Relaxed point defects in CGeCr2 (R-3m)

Each is one defect in a periodic cell, named by the atoms that it adds and removes. Nearby atoms may have rearranged, and its site needn't be the most stable one. Unless it was free, the lattice is the bulk crystal's, which may come from another functional.

One Ge vacancy (C24Cr48Ge23, net moment 5.6 μB), relaxed in r2SCAN:
95
Lattice="9.0502 5.2251 0 0 -10.4502 0 1.5084 -4.3543 -12.2643" pbc="T T T"
C 3.016 -6.967 -12.262
Cr 9.049 -8.707 -11.265
Cr 7.555 -6.088 -11.253
Cr 3.018 -3.498 -11.25
Cr 6.034 -3.483 -11.268
Cr 1.505 -11.333 -11.235
Cr 4.528 -11.333 -11.239
Cr 3.017 -8.708 -11.241
Cr 6.045 -8.705 -11.24
Cr 1.5 -6.088 -11.237
Cr 4.533 -6.086 -11.235
Cr 9.038 -3.48 -11.241
Cr 7.529 -0.863 -11.248
Ge 1.504 -13.073 -9.2
Ge 6.026 -10.455 -9.193
Ge 3.021 -10.44 -9.196
Ge 1.506 -7.842 -9.202
Ge 4.535 -7.847 -9.197
Ge 7.549 -7.833 -9.204
Ge 3.019 -5.22 -9.195
Ge 6.053 -5.217 -9.198
Ge 9.04 -5.216 -9.193
Ge 4.535 -2.622 -9.204
Ge 7.522 -2.621 -9.198
Ge 9.04 0.009 -9.2
Cr 3.025 -6.974 -7.16
Cr 9.047 -6.955 -7.157
Cr 1.509 -4.355 -7.155
Cr 4.537 -4.358 -7.156
Cr 9.042 -1.752 -7.161
Cr 3.02 -1.73 -7.162
Cr 7.53 0.867 -7.157
Cr 1.507 -9.565 -7.146
Cr 4.526 -9.58 -7.131
Cr 6.046 -6.975 -7.148
Cr 7.542 -4.354 -7.128
Cr 6.02 -1.75 -7.143
C 1.508 -11.3 -6.11
C 3.02 -8.704 -6.09
C 6.036 -8.714 -6.088
C 1.509 -6.095 -6.134
C 4.543 -6.107 -6.11
C 7.547 -6.096 -6.087
C 3.016 -3.483 -6.133
C 6.031 -3.489 -6.086
C 9.047 -3.479 -6.087
C 4.519 -0.87 -6.087
C 7.524 -0.882 -6.11
C 9.051 1.741 -6.132
Cr 3.01 -10.45 -5.068
Cr 7.563 -7.85 -5.081
Cr 1.509 -7.813 -5.081
Cr 4.528 -7.832 -5.068
Cr 3.026 -5.231 -5.127
Cr 6.03 -5.231 -5.066
Cr 9.056 -5.225 -5.066
Cr 1.509 -2.601 -5.128
Cr 4.503 -2.624 -5.079
Cr 7.539 -2.607 -5.066
Cr 6.037 -0.005 -5.066
Cr 9.041 -0.006 -5.127
Ge 1.508 -9.579 -3.066
Ge 6.033 -6.967 -3.066
Ge 2.938 -6.83 -3.066
Ge 4.367 -4.355 -3.066
Ge 7.542 -4.354 -3.066
Ge 2.937 -1.877 -3.066
Ge 6.033 -1.742 -3.066
Ge 9.13 -1.607 -3.066
Ge 4.525 0.871 -3.066
Ge 7.7 0.871 -3.066
Ge 9.129 3.347 -3.066
Cr 3.011 -8.708 -1.066
Cr 4.504 -6.084 -1.052
Cr 7.539 -6.101 -1.065
Cr 6.03 -3.478 -1.066
Cr 9.057 -3.484 -1.064
Cr 1.508 -0.895 -1.051
Cr 4.528 -0.876 -1.066
Cr 7.564 -0.859 -1.053
Cr 6.037 1.747 -1.066
Cr 1.508 -6.108 -1.004
Cr 3.026 -3.477 -1.005
Cr 9.041 1.747 -1.006
C 1.509 -7.859 -0.022
C 4.52 -7.838 -0.045
C 0.001 -5.225 0
C 3.016 -5.224 0
C 6.031 -5.219 -0.044
C 9.047 -5.23 -0.042
C 4.543 -2.601 -0.023
C 7.548 -2.613 -0.045
C 3.02 -0.004 -0.045
C 6.036 0.005 -0.046
C 7.524 2.623 -0.022
